Relaxed structures from a DFT study of the etch step (*N)2(*NH)Sn(NH2) + HCl(g) → (*N)2(*NH)SnCl + NH3(g) (HCl replacing NH2; Sn in place of the reacting Si atom) on β-Si3N4(0001) with 6.0 NH2 and 6.0 NH per nm²

They can include metastable forms, forms that only their symmetry keeps from distorting, and reference structures, such as a clean host or a free molecule. Many lattices were held, and may come from another functional. Learned potentials proposed many of the starting structures, and made any amorphous part.

A slab (45 H, 69 N, 44 Si and 1 Sn atoms), relaxed in r2SCAN+rVV10 with the first 60 atoms held:
159
Lattice="13.1581 0 0 -6.5791 11.3953 0 0 0 22.5" pbc="T T F"
H 10.907 0.976 6
H 6.859 1.361 6
H 1.971 1.461 6
H 4.328 4.775 6
H 0.28 5.159 6
H 8.55 5.26 6
H -2.251 8.573 6
H 6.859 8.958 6
H 1.971 9.058 6
H 4.546 1.866 6.36
H -0.657 2.727 6.36
H 9.269 3.005 6.359
H -2.033 5.664 6.36
H 5.922 6.525 6.36
H 2.689 6.803 6.359
H 4.546 9.463 6.36
H -0.657 10.323 6.36
H -3.89 10.602 6.359
N 8.772 0 7.197
Si 10.487 0.212 7.197
Si 7.731 1.379 7.197
Si 1.52 2.207 7.197
N -0.203 2.392 7.197
N 4.609 2.426 7.197
N 8.752 2.779 7.197
N 2.193 3.798 7.197
Si 3.908 4.011 7.197
Si 1.152 5.177 7.197
Si 8.099 6.006 7.197
N -1.97 6.225 7.197
N 6.376 6.191 7.197
N 2.173 6.577 7.197
N -4.386 7.597 7.197
Si -2.672 7.809 7.197
Si 7.731 8.975 7.197
Si 1.52 9.804 7.197
N -0.203 9.989 7.197
N 4.609 10.023 7.197
N -4.406 10.375 7.197
N 4.386 0 8.649
N 10.985 1.02 8.649
N 1.97 1.372 8.649
N 6.783 1.406 8.649
Si 5.059 1.591 8.649
Si -1.152 2.42 8.649
Si 9.251 3.586 8.649
N -2.193 3.799 8.649
N 4.406 4.818 8.649
N 0.203 5.205 8.649
N 8.549 5.171 8.649
Si -1.52 5.389 8.649
Si 5.427 6.218 8.649
Si 2.672 7.384 8.649
N 4.386 7.597 8.649
N -2.173 8.617 8.649
N 1.97 8.969 8.649
N 6.782 9.003 8.649
Si 5.059 9.188 8.649
Si -1.152 10.017 8.649
Si -3.908 11.183 8.649
N 8.768 0.009 10.123
Si 10.488 0.205 10.101
Si 7.733 1.398 10.102
Si 1.5 2.203 10.099
N -0.227 2.401 10.114
N 4.618 2.417 10.096
N 8.752 2.8 10.097
Si 3.914 4.003 10.112
Si 1.158 5.189 10.116
Si 8.084 6.002 10.099
N -1.948 6.217 10.096
N 6.363 6.197 10.088
N 2.182 6.593 10.099
N 8.774 7.585 10.131
Si -2.664 7.796 10.099
Si 7.74 8.97 10.094
Si 1.51 9.814 10.095
N -0.213 9.984 10.09
N 4.618 10.017 10.091
N -4.36 10.332 10.067
N 2.192 3.796 10.16
N 1.977 1.283 11.45
Si 5.422 6.224 11.548
Si 2.676 7.423 11.548
N 1.96 8.99 11.547
Si -3.877 11.147 11.509
N 10.972 1.006 11.559
N 6.785 1.429 11.557
Si 5.063 1.582 11.552
Si -1.188 2.415 11.579
Si 9.239 3.614 11.556
N 10.953 3.817 11.633
N 4.426 4.811 11.563
N 0.229 5.225 11.587
N 8.525 5.185 11.559
Si -1.497 5.392 11.56
N 4.394 7.613 11.636
N -2.17 8.604 11.553
N 6.804 9.041 11.555
Si 5.082 9.201 11.554
Si -1.145 9.994 11.553
N -2.17 11.378 11.643
N 4.496 2.449 12.921
N 8.746 2.737 12.939
N -2.032 6.258 12.934
N 6.434 6.262 12.918
N -0.155 9.997 12.942
N 4.564 10.062 12.937
Si 10.46 0.234 13.026
Si 7.72 1.372 13.012
Si 8.121 6.039 13.01
N 2.179 6.596 12.952
Si -2.678 7.836 13.019
Si 7.727 8.995 13.022
Si 1.54 9.806 13.015
N -4.407 10.377 12.952
N -0.342 2.41 13.059
Si 3.948 4.077 13.061
Si 1.159 5.229 13.066
N 8.753 0.003 13.164
N -4.383 7.631 13.18
Sn 1.62 2.048 13.272
N 2.267 3.959 13.355
H 9.503 2.674 13.622
H -0.603 3.208 13.639
H -2.46 5.626 13.612
H 2.945 6.554 13.624
H 6.077 6.92 13.61
H 4.164 9.425 13.627
H -3.637 10.303 13.621
H -0.508 10.671 13.622
H 4.373 1.85 13.735
N 6.72 1.32 14.427
N 0.117 5.178 14.445
N 8.672 5.203 14.418
N -2.239 8.738 14.425
N 6.73 8.929 14.431
N 2.11 9.003 14.438
N 10.815 1.1 14.478
H 8.386 4.241 14.536
N 4.523 4.916 14.452
H -0.59 5.897 14.527
H 11.765 1.396 14.644
H 6.16 2.137 14.633
H 5.508 5.1 14.568
H 1.79 8.058 14.596
H -1.26 8.936 14.575
H 6.063 9.675 14.573
N 2.308 1.199 14.994
H 1.916 0.269 15.116
H 10.369 0.723 15.305
H 7.218 1.025 15.258
H 4.067 4.655 15.316
H 0.604 5.028 15.319
H 8.611 5.725 15.282
H -2.695 8.438 15.277
H 7.217 8.692 15.285
H 2.04 9.563 15.278
H 2.021 1.766 15.788

A slab (45 H, 69 N, 44 Si and 1 Sn atoms), relaxed in r2SCAN+rVV10 with the first 60 atoms held:
159
Lattice="13.1581 0 0 -6.5791 11.3953 0 0 0 25" pbc="T T F"
H 10.907 0.976 6
H 6.859 1.361 6
H 1.971 1.461 6
H 4.328 4.775 6
H 0.28 5.159 6
H 8.55 5.26 6
H -2.251 8.573 6
H 6.859 8.958 6
H 1.971 9.058 6
H 4.546 1.866 6.36
H -0.657 2.727 6.36
H 9.269 3.005 6.359
H -2.033 5.664 6.36
H 5.922 6.525 6.36
H 2.689 6.803 6.359
H 4.546 9.463 6.36
H -0.657 10.323 6.36
H -3.89 10.602 6.359
N 8.772 0 7.197
Si 10.487 0.212 7.197
Si 7.731 1.379 7.197
Si 1.52 2.207 7.197
N -0.203 2.392 7.197
N 4.609 2.426 7.197
N 8.752 2.779 7.197
N 2.193 3.798 7.197
Si 3.908 4.011 7.197
Si 1.152 5.177 7.197
Si 8.099 6.006 7.197
N -1.97 6.225 7.197
N 6.376 6.191 7.197
N 2.173 6.577 7.197
N -4.386 7.597 7.197
Si -2.672 7.809 7.197
Si 7.731 8.975 7.197
Si 1.52 9.804 7.197
N -0.203 9.989 7.197
N 4.609 10.023 7.197
N -4.406 10.375 7.197
N 4.386 0 8.649
N 10.985 1.02 8.649
N 1.97 1.372 8.649
N 6.783 1.406 8.649
Si 5.059 1.591 8.649
Si -1.152 2.42 8.649
Si 9.251 3.586 8.649
N -2.193 3.799 8.649
N 4.406 4.818 8.649
N 0.203 5.205 8.649
N 8.549 5.171 8.649
Si -1.52 5.389 8.649
Si 5.427 6.218 8.649
Si 2.672 7.384 8.649
N 4.386 7.597 8.649
N -2.173 8.617 8.649
N 1.97 8.969 8.649
N 6.782 9.003 8.649
Si 5.059 9.188 8.649
Si -1.152 10.017 8.649
Si -3.908 11.183 8.649
N 8.767 0.01 10.125
Si 10.488 0.205 10.102
Si 7.733 1.398 10.103
Si 1.5 2.202 10.1
N -0.227 2.401 10.114
N 4.619 2.417 10.096
N 8.751 2.801 10.097
Si 3.914 4.002 10.112
Si 1.158 5.189 10.116
Si 8.084 6.002 10.1
N -1.949 6.217 10.095
N 6.363 6.197 10.088
N 2.183 6.592 10.098
N 8.774 7.584 10.133
Si -2.665 7.796 10.099
Si 7.74 8.97 10.095
Si 1.51 9.814 10.095
N -0.213 9.984 10.09
N 4.618 10.018 10.091
N -4.36 10.332 10.067
N 2.192 3.795 10.161
N 1.977 1.282 11.45
Si 5.422 6.224 11.548
Si 2.676 7.423 11.547
N 1.96 8.99 11.547
Si -3.877 11.147 11.509
N 10.971 1.007 11.559
N 6.785 1.429 11.558
Si 5.062 1.581 11.552
Si -1.188 2.415 11.579
Si 9.239 3.614 11.556
N 10.954 3.816 11.632
N 4.426 4.811 11.564
N 0.229 5.225 11.587
N 8.525 5.184 11.559
Si -1.497 5.392 11.559
N 4.395 7.614 11.635
N -2.17 8.603 11.554
N 6.805 9.042 11.556
Si 5.082 9.202 11.555
Si -1.146 9.992 11.552
N -2.17 11.377 11.642
N 4.493 2.447 12.92
N 8.746 2.736 12.939
N -2.032 6.257 12.933
N 6.434 6.263 12.919
N -0.155 9.996 12.942
N 4.566 10.065 12.938
Si 10.459 0.235 13.027
Si 7.719 1.372 13.013
Si 8.121 6.039 13.011
N 2.179 6.596 12.951
Si -2.678 7.835 13.019
Si 7.728 8.995 13.024
Si 1.539 9.806 13.016
N -4.405 10.375 12.952
N -0.342 2.406 13.059
Si 3.948 4.077 13.062
Si 1.159 5.229 13.065
N 8.753 0.003 13.166
N -4.383 7.63 13.183
Sn 1.622 2.047 13.274
N 2.266 3.96 13.357
H 9.502 2.674 13.623
H -0.601 3.206 13.638
H -2.459 5.624 13.611
H 2.944 6.556 13.624
H 6.077 6.921 13.611
H 4.164 9.427 13.626
H -3.635 10.305 13.621
H -0.512 10.666 13.623
H 4.385 1.85 13.737
N 6.719 1.323 14.428
N 0.118 5.179 14.445
N 8.671 5.203 14.419
N -2.236 8.733 14.427
N 6.732 8.932 14.433
N 2.109 9.003 14.438
N 10.815 1.101 14.479
H 8.386 4.24 14.536
N 4.525 4.914 14.452
H -0.589 5.897 14.529
H 11.765 1.403 14.636
H 6.17 2.146 14.641
H 5.51 5.101 14.566
H 1.789 8.058 14.598
H -1.255 8.926 14.576
H 6.063 9.678 14.572
N 2.31 1.195 14.995
H 1.913 0.267 15.113
H 10.376 0.725 15.309
H 7.213 1.015 15.256
H 4.07 4.655 15.317
H 0.606 5.027 15.318
H 8.609 5.723 15.284
H -2.69 8.428 15.278
H 7.219 8.7 15.288
H 2.045 9.563 15.278
H 2.022 1.761 15.789

A slab (1 Cl, 46 H, 69 N, 44 Si and 1 Sn atoms), relaxed in r2SCAN+rVV10 with the first 60 atoms held:
161
Lattice="13.1581 0 0 -6.5791 11.3953 0 0 0 25" pbc="T T F"
H 10.907 0.976 6
H 6.859 1.361 6
H 1.971 1.461 6
H 4.328 4.775 6
H 0.28 5.159 6
H 8.55 5.26 6
H -2.251 8.573 6
H 6.859 8.958 6
H 1.971 9.058 6
H 4.546 1.866 6.36
H -0.657 2.727 6.36
H 9.269 3.005 6.359
H -2.033 5.664 6.36
H 5.922 6.525 6.36
H 2.689 6.803 6.359
H 4.546 9.463 6.36
H -0.657 10.323 6.36
H -3.89 10.602 6.359
N 8.772 0 7.197
Si 10.487 0.212 7.197
Si 7.731 1.379 7.197
Si 1.52 2.207 7.197
N -0.203 2.392 7.197
N 4.609 2.426 7.197
N 8.752 2.779 7.197
N 2.193 3.798 7.197
Si 3.908 4.011 7.197
Si 1.152 5.177 7.197
Si 8.099 6.006 7.197
N -1.97 6.225 7.197
N 6.376 6.191 7.197
N 2.173 6.577 7.197
N -4.386 7.597 7.197
Si -2.672 7.809 7.197
Si 7.731 8.975 7.197
Si 1.52 9.804 7.197
N -0.203 9.989 7.197
N 4.609 10.023 7.197
N -4.406 10.375 7.197
N 4.386 0 8.649
N 10.985 1.02 8.649
N 1.97 1.372 8.649
N 6.783 1.406 8.649
Si 5.059 1.591 8.649
Si -1.152 2.42 8.649
Si 9.251 3.586 8.649
N -2.193 3.799 8.649
N 4.406 4.818 8.649
N 0.203 5.205 8.649
N 8.549 5.171 8.649
Si -1.52 5.389 8.649
Si 5.427 6.218 8.649
Si 2.672 7.384 8.649
N 4.386 7.597 8.649
N -2.173 8.617 8.649
N 1.97 8.969 8.649
N 6.782 9.003 8.649
Si 5.059 9.188 8.649
Si -1.152 10.017 8.649
Si -3.908 11.183 8.649
N 8.766 0.003 10.111
Si 10.483 0.203 10.096
Si 7.738 1.39 10.097
Si 1.508 2.195 10.128
N -0.223 2.389 10.107
N 4.616 2.419 10.093
N 8.749 2.798 10.096
Si 3.908 4.011 10.11
Si 1.157 5.184 10.119
Si 8.083 6.004 10.099
N -1.947 6.213 10.101
N 6.364 6.204 10.087
N 2.178 6.591 10.094
N 8.776 7.586 10.134
Si -2.662 7.792 10.098
Si 7.742 8.973 10.093
Si 1.509 9.81 10.093
N -0.216 9.983 10.093
N 4.617 10.02 10.088
N -4.365 10.346 10.076
N 2.192 3.793 10.152
N 10.948 1.01 11.547
N 1.986 1.309 11.516
Si 5.077 1.588 11.538
N 4.4 4.847 11.548
Si 5.415 6.234 11.542
Si 2.673 7.415 11.541
N 1.965 8.989 11.543
N 6.798 9.032 11.547
Si 5.078 9.206 11.549
Si -3.892 11.165 11.523
N 6.797 1.396 11.554
Si -1.189 2.404 11.555
Si 9.24 3.612 11.553
N 10.953 3.81 11.633
N 0.235 5.216 11.591
N 8.519 5.18 11.559
Si -1.485 5.384 11.566
N 4.39 7.623 11.638
N -2.172 8.601 11.554
Si -1.148 9.992 11.552
N -2.173 11.38 11.675
N 4.614 2.507 12.893
N 8.741 2.739 12.941
N -2.029 6.249 12.943
N 6.424 6.266 12.922
N 2.159 6.585 12.931
N -0.146 9.983 12.939
N 4.584 10.075 12.935
Si 10.475 0.241 13.028
Si 7.739 1.36 13.003
N -0.322 2.374 13.002
Si 8.112 6.032 13.01
Si -2.683 7.821 13.01
Si 7.709 8.979 13.014
Si 1.553 9.795 13.014
N -4.414 10.352 12.954
Si 3.968 4.083 13.053
Si 1.163 5.203 13.086
N -4.389 7.622 13.177
N 2.185 11.387 13.163
N 2.291 3.933 13.327
Sn 1.603 2.042 13.415
H 9.505 2.672 13.617
H -2.481 5.618 13.607
H 6.092 6.962 13.59
H 4.219 9.437 13.641
H -3.62 10.164 13.569
H 5.077 2.159 13.723
H -0.747 2.941 13.726
H 2.843 6.677 13.676
H -0.533 10.588 13.657
H 3.876 0.538 14.107
N 8.675 5.202 14.417
N -2.249 8.746 14.42
N 6.717 8.904 14.428
N 2.094 8.986 14.443
N 10.811 1.102 14.483
N 6.756 1.381 14.46
H 8.409 4.235 14.533
N 4.594 4.72 14.52
H 5.478 5.204 14.542
N 0.239 5.254 14.519
H -0.633 5.753 14.573
H -1.253 8.849 14.577
H 6.104 9.69 14.604
N 3.125 0.958 14.653
H 1.689 8.086 14.666
H 11.758 1.285 14.79
H 6.609 2.305 14.856
H 2.629 0.26 15.2
H 7.146 0.794 15.188
H 0.342 4.522 15.209
H 3.936 5.061 15.205
H 10.237 0.806 15.263
H 3.508 1.653 15.291
H 8.604 5.718 15.284
H -2.694 8.389 15.259
H 7.224 8.652 15.267
H 2.153 9.573 15.265
Cl 0.734 2.015 15.871

A slab (1 Cl, 46 H, 69 N, 44 Si and 1 Sn atoms), relaxed in r2SCAN+rVV10 with the first 60 atoms held:
161
Lattice="13.1581 0 0 -6.5791 11.3953 0 0 0 25" pbc="T T F"
H 10.907 0.976 6
H 6.859 1.361 6
H 1.971 1.461 6
H 4.328 4.775 6
H 0.28 5.159 6
H 8.55 5.26 6
H -2.251 8.573 6
H 6.859 8.958 6
H 1.971 9.058 6
H 4.546 1.866 6.36
H -0.657 2.727 6.36
H 9.269 3.005 6.359
H -2.033 5.664 6.36
H 5.922 6.525 6.36
H 2.689 6.803 6.359
H 4.546 9.463 6.36
H -0.657 10.323 6.36
H -3.89 10.602 6.359
N 8.772 0 7.197
Si 10.487 0.212 7.197
Si 7.731 1.379 7.197
Si 1.52 2.207 7.197
N -0.203 2.392 7.197
N 4.609 2.426 7.197
N 8.752 2.779 7.197
N 2.193 3.798 7.197
Si 3.908 4.011 7.197
Si 1.152 5.177 7.197
Si 8.099 6.006 7.197
N -1.97 6.225 7.197
N 6.376 6.191 7.197
N 2.173 6.577 7.197
N -4.386 7.597 7.197
Si -2.672 7.809 7.197
Si 7.731 8.975 7.197
Si 1.52 9.804 7.197
N -0.203 9.989 7.197
N 4.609 10.023 7.197
N -4.406 10.375 7.197
N 4.386 0 8.649
N 10.985 1.02 8.649
N 1.97 1.372 8.649
N 6.783 1.406 8.649
Si 5.059 1.591 8.649
Si -1.152 2.42 8.649
Si 9.251 3.586 8.649
N -2.193 3.799 8.649
N 4.406 4.818 8.649
N 0.203 5.205 8.649
N 8.549 5.171 8.649
Si -1.52 5.389 8.649
Si 5.427 6.218 8.649
Si 2.672 7.384 8.649
N 4.386 7.597 8.649
N -2.173 8.617 8.649
N 1.97 8.969 8.649
N 6.782 9.003 8.649
Si 5.059 9.188 8.649
Si -1.152 10.017 8.649
Si -3.908 11.183 8.649
N 8.764 0.007 10.122
Si 10.485 0.2 10.098
Si 7.732 1.398 10.105
Si 1.502 2.208 10.101
N -0.224 2.401 10.104
N 4.62 2.413 10.101
N 8.746 2.802 10.092
Si 3.919 4.001 10.116
Si 1.16 5.191 10.116
Si 8.08 6.006 10.098
N -1.942 6.225 10.091
N 6.359 6.195 10.091
N 2.185 6.593 10.099
N 8.775 7.587 10.13
Si -2.665 7.799 10.1
Si 7.74 8.971 10.097
Si 1.509 9.809 10.097
N -0.214 9.982 10.091
N 4.616 10.014 10.091
N -4.362 10.338 10.072
N 2.195 3.797 10.16
N 10.968 1.007 11.546
N 1.972 1.288 11.465
Si -1.207 2.423 11.548
Si 9.244 3.629 11.538
Si -1.49 5.395 11.55
Si -3.875 11.15 11.516
N 6.792 1.437 11.572
Si 5.065 1.58 11.56
N -2.207 3.829 11.591
N 4.433 4.794 11.576
N 0.234 5.226 11.585
N 8.518 5.191 11.558
Si 5.42 6.217 11.556
Si 2.675 7.417 11.552
N 4.393 7.609 11.638
N -2.171 8.606 11.559
N 1.957 8.986 11.553
N 6.808 9.037 11.557
Si 5.085 9.197 11.554
Si -1.145 9.994 11.553
N -2.169 11.377 11.633
N 4.498 2.417 12.946
N 8.794 2.743 12.919
N -2.037 6.248 12.922
N 6.433 6.266 12.927
N -0.151 10.007 12.942
N 4.579 10.068 12.932
Si 10.479 0.238 13.025
Si 7.759 1.392 13.007
N -0.374 2.435 13.015
Si 8.12 6.047 13.012
N 2.185 6.571 12.95
Si -2.678 7.825 13.017
Si 7.723 9.006 13.034
Si 1.548 9.815 13.02
N -4.432 10.403 12.958
Si 3.954 4.047 13.074
Si 1.155 5.212 13.071
N 8.769 0.009 13.162
N -4.383 7.64 13.183
Sn 1.551 2.046 13.284
N 2.265 3.93 13.356
H 9.554 2.684 13.598
H -0.671 3.179 13.642
H -2.457 5.614 13.603
H 2.946 6.537 13.628
H 6.079 6.931 13.615
H 4.207 9.436 13.642
H -0.525 10.642 13.642
H 4.4 1.784 13.75
H -3.736 10.458 13.698
N 0.119 5.156 14.445
N 8.677 5.205 14.415
N 6.73 8.932 14.444
N 2.107 9.003 14.437
N 10.837 1.092 14.484
N 6.851 1.454 14.487
H 8.409 4.234 14.511
N 4.513 4.898 14.46
N -2.181 8.652 14.462
H 6.3 2.3 14.6
H 5.491 5.119 14.576
H -0.589 5.865 14.563
H 1.798 8.054 14.594
H -1.176 8.747 14.566
H 6.12 9.725 14.598
H 11.798 1.325 14.69
N 4.277 0.266 15.244
H -2.384 10.647 15.174
H 5.267 0.486 15.332
H 10.378 0.69 15.292
H 7.484 1.368 15.277
H 4.05 4.663 15.326
H 0.564 4.897 15.315
H 8.579 5.708 15.287
H -2.574 8.215 15.289
H 7.262 8.738 15.285
H 2.063 9.555 15.284
Cl 1.335 1.27 15.523
H 3.782 0.568 16.075

A slab (1 Cl, 46 H, 69 N, 44 Si and 1 Sn atoms), relaxed in r2SCAN+rVV10 with the first 60 atoms held:
161
Lattice="13.1581 0 0 -6.5791 11.3953 0 0 0 25" pbc="T T F"
H 10.907 0.976 6
H 6.859 1.361 6
H 1.971 1.461 6
H 4.328 4.775 6
H 0.28 5.159 6
H 8.55 5.26 6
H -2.251 8.573 6
H 6.859 8.958 6
H 1.971 9.058 6
H 4.546 1.866 6.36
H -0.657 2.727 6.36
H 9.269 3.005 6.359
H -2.033 5.664 6.36
H 5.922 6.525 6.36
H 2.689 6.803 6.359
H 4.546 9.463 6.36
H -0.657 10.323 6.36
H -3.89 10.602 6.359
N 8.772 0 7.197
Si 10.487 0.212 7.197
Si 7.731 1.379 7.197
Si 1.52 2.207 7.197
N -0.203 2.392 7.197
N 4.609 2.426 7.197
N 8.752 2.779 7.197
N 2.193 3.798 7.197
Si 3.908 4.011 7.197
Si 1.152 5.177 7.197
Si 8.099 6.006 7.197
N -1.97 6.225 7.197
N 6.376 6.191 7.197
N 2.173 6.577 7.197
N -4.386 7.597 7.197
Si -2.672 7.809 7.197
Si 7.731 8.975 7.197
Si 1.52 9.804 7.197
N -0.203 9.989 7.197
N 4.609 10.023 7.197
N -4.406 10.375 7.197
N 4.386 0 8.649
N 10.985 1.02 8.649
N 1.97 1.372 8.649
N 6.783 1.406 8.649
Si 5.059 1.591 8.649
Si -1.152 2.42 8.649
Si 9.251 3.586 8.649
N -2.193 3.799 8.649
N 4.406 4.818 8.649
N 0.203 5.205 8.649
N 8.549 5.171 8.649
Si -1.52 5.389 8.649
Si 5.427 6.218 8.649
Si 2.672 7.384 8.649
N 4.386 7.597 8.649
N -2.173 8.617 8.649
N 1.97 8.969 8.649
N 6.782 9.003 8.649
Si 5.059 9.188 8.649
Si -1.152 10.017 8.649
Si -3.908 11.183 8.649
N 8.762 0.018 10.117
Si 10.483 0.212 10.103
Si 7.73 1.406 10.106
Si 1.5 2.205 10.088
N -0.225 2.4 10.114
N 4.608 2.415 10.093
N 8.751 2.806 10.101
Si 3.917 4.008 10.115
Si 1.157 5.193 10.122
Si 8.084 5.999 10.101
N -1.945 6.211 10.101
N 6.362 6.198 10.09
N 2.185 6.595 10.103
N 8.775 7.58 10.128
Si -2.665 7.79 10.097
Si 7.739 8.963 10.095
Si 1.515 9.821 10.093
N -0.209 9.98 10.086
N 4.616 10.023 10.091
N -4.359 10.323 10.061
N 2.193 3.797 10.17
N 1.992 1.269 11.421
Si 5.046 1.565 11.537
Si 2.677 7.439 11.546
N -2.17 8.598 11.549
N 1.97 9.007 11.544
Si -1.138 9.978 11.545
Si -3.871 11.129 11.5
N 10.952 1.02 11.553
N 6.772 1.442 11.562
Si -1.176 2.402 11.587
Si 9.246 3.614 11.564
N 4.432 4.816 11.571
N 0.236 5.223 11.596
N 8.527 5.185 11.562
Si -1.49 5.389 11.572
Si 5.422 6.237 11.551
N 4.396 7.626 11.64
N 6.808 9.044 11.554
Si 5.085 9.219 11.56
N -2.166 11.357 11.629
N -2.192 3.809 11.656
N 4.41 2.4 12.906
N 8.736 2.75 12.949
N -2.022 6.262 12.943
N 6.434 6.282 12.926
N 2.151 6.625 12.944
N -0.147 9.982 12.935
N 4.593 10.102 12.933
Si 10.464 0.256 13.04
Si 7.717 1.382 13.013
N -0.286 2.347 13.046
Si 8.125 6.049 13.011
Si -2.68 7.834 13.014
Si 7.716 9.008 13.035
Si 1.553 9.814 13.021
N -4.401 10.391 12.963
N 8.746 0.016 13.149
Si 3.972 4.072 13.074
Si 1.15 5.251 13.087
Sn 1.685 2.091 13.211
N -4.384 7.642 13.162
N 2.288 3.999 13.385
H 9.504 2.666 13.623
H -2.453 5.631 13.622
H 6.105 6.988 13.589
H -3.601 10.218 13.579
H -0.544 10.594 13.643
H 4.807 1.984 13.747
H -0.649 3.004 13.732
H 2.814 6.757 13.7
H 4.396 9.487 13.718
N 6.7 1.402 14.435
N 8.683 5.226 14.419
N -2.253 8.759 14.419
N 6.736 8.923 14.448
N 10.777 1.142 14.479
H 8.435 4.254 14.54
N 4.696 4.644 14.519
H 5.585 5.122 14.453
N 0.134 5.192 14.468
N 2.085 9.024 14.459
H -0.608 5.863 14.588
H -1.267 8.885 14.603
H 1.648 8.158 14.737
H 6.452 2.327 14.775
H 6.309 9.787 14.776
H 2.959 0.455 14.89
H 11.722 1.158 14.853
N 2.317 1.227 15.057
H 10.168 0.842 15.233
H 7.102 0.884 15.208
H 4.094 5.069 15.208
H 7.259 8.552 15.235
H 0.56 4.914 15.34
H 8.627 5.74 15.287
H -2.739 8.462 15.257
H 2.255 9.625 15.254
H 1.46 0.835 15.634
H 2.797 1.935 15.611
Cl 0.017 0.217 16.542

A slab (1 Cl, 43 H, 68 N, 44 Si and 1 Sn atoms), relaxed in r2SCAN+rVV10 with the first 60 atoms held:
157
Lattice="13.1581 0 0 -6.5791 11.3953 0 0 0 25" pbc="T T F"
H 10.907 0.976 6
H 6.859 1.361 6
H 1.971 1.461 6
H 4.328 4.775 6
H 0.28 5.159 6
H 8.55 5.26 6
H -2.251 8.573 6
H 6.859 8.958 6
H 1.971 9.058 6
H 4.546 1.866 6.36
H -0.657 2.727 6.36
H 9.269 3.005 6.359
H -2.033 5.664 6.36
H 5.922 6.525 6.36
H 2.689 6.803 6.359
H 4.546 9.463 6.36
H -0.657 10.323 6.36
H -3.89 10.602 6.359
N 8.772 0 7.197
Si 10.487 0.212 7.197
Si 7.731 1.379 7.197
Si 1.52 2.207 7.197
N -0.203 2.392 7.197
N 4.609 2.426 7.197
N 8.752 2.779 7.197
N 2.193 3.798 7.197
Si 3.908 4.011 7.197
Si 1.152 5.177 7.197
Si 8.099 6.006 7.197
N -1.97 6.225 7.197
N 6.376 6.191 7.197
N 2.173 6.577 7.197
N -4.386 7.597 7.197
Si -2.672 7.809 7.197
Si 7.731 8.975 7.197
Si 1.52 9.804 7.197
N -0.203 9.989 7.197
N 4.609 10.023 7.197
N -4.406 10.375 7.197
N 4.386 0 8.649
N 10.985 1.02 8.649
N 1.97 1.372 8.649
N 6.783 1.406 8.649
Si 5.059 1.591 8.649
Si -1.152 2.42 8.649
Si 9.251 3.586 8.649
N -2.193 3.799 8.649
N 4.406 4.818 8.649
N 0.203 5.205 8.649
N 8.549 5.171 8.649
Si -1.52 5.389 8.649
Si 5.427 6.218 8.649
Si 2.672 7.384 8.649
N 4.386 7.597 8.649
N -2.173 8.617 8.649
N 1.97 8.969 8.649
N 6.782 9.003 8.649
Si 5.059 9.188 8.649
Si -1.152 10.017 8.649
Si -3.908 11.183 8.649
N 8.766 0.013 10.126
Si 10.487 0.207 10.103
Si 7.731 1.402 10.105
Si 1.501 2.205 10.094
N -0.226 2.4 10.113
N 4.613 2.415 10.097
N 8.754 2.802 10.099
Si 3.915 4.004 10.112
Si 1.157 5.192 10.117
Si 8.085 6.001 10.101
N -1.95 6.215 10.095
N 6.364 6.197 10.088
N 2.183 6.594 10.1
N 8.774 7.583 10.131
Si -2.665 7.795 10.1
Si 7.739 8.966 10.095
Si 1.511 9.816 10.094
N -0.212 9.983 10.089
N 4.617 10.019 10.09
N -4.361 10.33 10.064
N 2.192 3.797 10.161
N 1.983 1.278 11.439
Si 5.056 1.574 11.549
Si 5.425 6.228 11.548
Si 2.676 7.428 11.547
N 1.962 8.996 11.547
Si -3.874 11.137 11.508
N 10.971 1.007 11.56
N 6.781 1.436 11.563
Si -1.182 2.411 11.581
Si 9.244 3.615 11.558
N -2.198 3.814 11.64
N 4.431 4.813 11.562
N 0.229 5.231 11.586
N 8.527 5.184 11.561
Si -1.497 5.394 11.562
N 4.394 7.615 11.635
N -2.17 8.601 11.553
N 6.803 9.037 11.553
Si 5.082 9.203 11.553
Si -1.145 9.987 11.55
N -2.169 11.37 11.636
N 4.451 2.43 12.916
N 8.749 2.739 12.941
N -2.03 6.262 12.934
N 6.435 6.264 12.92
N -0.152 9.993 12.938
N 4.564 10.065 12.933
N -4.421 10.381 12.943
Si 10.463 0.235 13.031
Si 7.722 1.376 13.015
Si 8.124 6.043 13.013
N 2.171 6.61 12.953
Si -2.679 7.84 13.024
Si 7.722 8.999 13.026
Si 1.542 9.808 13.019
N -0.318 2.393 13.055
Si 3.958 4.084 13.062
Si 1.15 5.245 13.068
N 8.752 0.007 13.169
Sn 1.649 2.081 13.243
N -4.384 7.635 13.18
N 2.273 3.983 13.337
H 9.508 2.672 13.623
H -2.451 5.631 13.618
H 2.925 6.582 13.638
H 6.084 6.929 13.61
H 4.191 9.428 13.637
H -0.538 10.62 13.641
H -0.595 3.171 13.656
H -3.701 10.371 13.666
H 4.586 1.902 13.773
N 6.718 1.361 14.436
N 0.12 5.167 14.448
N 8.675 5.208 14.42
N -2.232 8.732 14.431
N 6.724 8.928 14.434
N 2.105 9.011 14.445
N 10.826 1.097 14.481
H 8.405 4.24 14.532
N 4.547 4.881 14.461
H 5.523 5.107 14.572
H -0.593 5.871 14.569
H 1.775 8.074 14.626
H -1.249 8.882 14.609
H 6.099 9.71 14.578
H 11.785 1.354 14.664
H 6.313 2.248 14.712
H 7.179 0.949 15.238
H 10.365 0.732 15.304
H 4.087 4.635 15.326
H 0.589 4.94 15.315
H 8.606 5.723 15.287
H -2.726 8.471 15.273
H 7.249 8.741 15.28
H 2.08 9.581 15.28
Cl 2.158 1.195 15.371
